Relaxed structures: GaAs0.8125Sb0.1875/Al0.0625Ga0.9375As on GaAs(001)

Each layer is strained to the substrate's lattice, and an alloy is one quasirandom cell.

A superlattice of the two layers (Al2As44Ga46Sb4), relaxed in r2SCAN:
96
Lattice="7.9917 0 0 0 7.9917 0 0 0 34.3976" pbc="T T T"
Ga 0 0.026 0.751
Ga 3.996 0.001 0.775
Ga 0 3.969 0.751
Ga 3.996 3.995 0.777
As 1.986 0.021 2.179
As 6.005 0.021 2.179
As 1.986 3.974 2.18
As 6.006 3.974 2.18
Ga 1.921 5.994 3.55
Ga 6.07 5.994 3.55
Ga 2.005 1.998 3.64
Ga 5.987 1.998 3.64
As 0 1.998 5.041
As 0 5.994 5.032
As 3.996 1.998 5.094
Sb 3.996 5.994 5.082
Ga 0 0.002 6.454
Ga 0 3.994 6.454
Ga 3.996 0.083 6.604
Ga 3.996 3.912 6.604
As 1.944 0.015 7.944
As 6.048 0.015 7.944
As 1.944 3.98 7.945
As 6.048 3.98 7.945
Ga 1.892 1.998 9.373
Ga 6.099 1.998 9.373
Ga 1.909 5.994 9.352
Ga 6.083 5.994 9.352
As 0 1.998 10.877
Sb 3.996 1.997 10.887
As 0 5.994 10.872
Sb 3.996 5.994 10.887
Ga 0 0.013 12.303
Ga 0 3.982 12.303
Ga 3.996 0 12.507
Ga 3.996 3.996 12.505
As 1.938 0.017 13.819
As 6.054 0.017 13.819
As 1.939 3.979 13.817
As 6.052 3.979 13.817
Ga 1.883 5.992 15.197
Ga 6.109 5.992 15.197
Ga 1.966 2 15.277
Ga 6.025 2 15.277
As 0 1.997 16.731
As 3.996 1.997 16.68
As 0 5.998 16.73
Sb 3.996 5.994 16.678
Al 0 0.006 18.149
Ga 0 3.993 18.146
Ga 3.996 0.088 18.197
Ga 3.996 3.907 18.194
As 1.985 0.02 19.588
As 6.006 0.02 19.588
As 1.988 3.977 19.588
As 6.004 3.977 19.588
Ga 1.982 1.998 21.026
Ga 6.01 1.998 21.026
Ga 2.004 5.994 20.987
Ga 5.988 5.994 20.987
As 3.996 1.999 22.421
As 0 5.994 22.405
As 3.996 5.993 22.412
As 0 1.998 22.45
Ga 0 4.005 23.841
Ga 3.996 3.998 23.834
Ga 0 7.982 23.841
Ga 3.996 7.991 23.834
As 2 3.999 25.252
As 5.991 3.999 25.252
As 1.999 7.988 25.253
As 5.992 7.988 25.253
Ga 1.998 1.999 26.665
Ga 5.994 1.999 26.665
Ga 1.999 5.992 26.669
Ga 5.992 5.992 26.669
As 0 1.995 28.085
As 3.996 1.997 28.083
As 0 5.996 28.085
As 3.996 5.994 28.082
Ga 0 3.996 29.498
Ga 3.996 3.999 29.496
Al 0 7.991 29.502
Ga 3.996 7.989 29.5
As 2.001 3.999 30.914
As 5.991 3.999 30.914
As 1.999 7.988 30.914
As 5.993 7.988 30.914
Ga 2.009 1.998 32.323
Ga 5.982 1.998 32.323
Ga 1.999 5.993 32.339
Ga 5.993 5.993 32.339
As 0 1.998 33.713
As 3.996 1.999 33.754
As 0 5.993 33.761
As 3.996 5.992 33.759
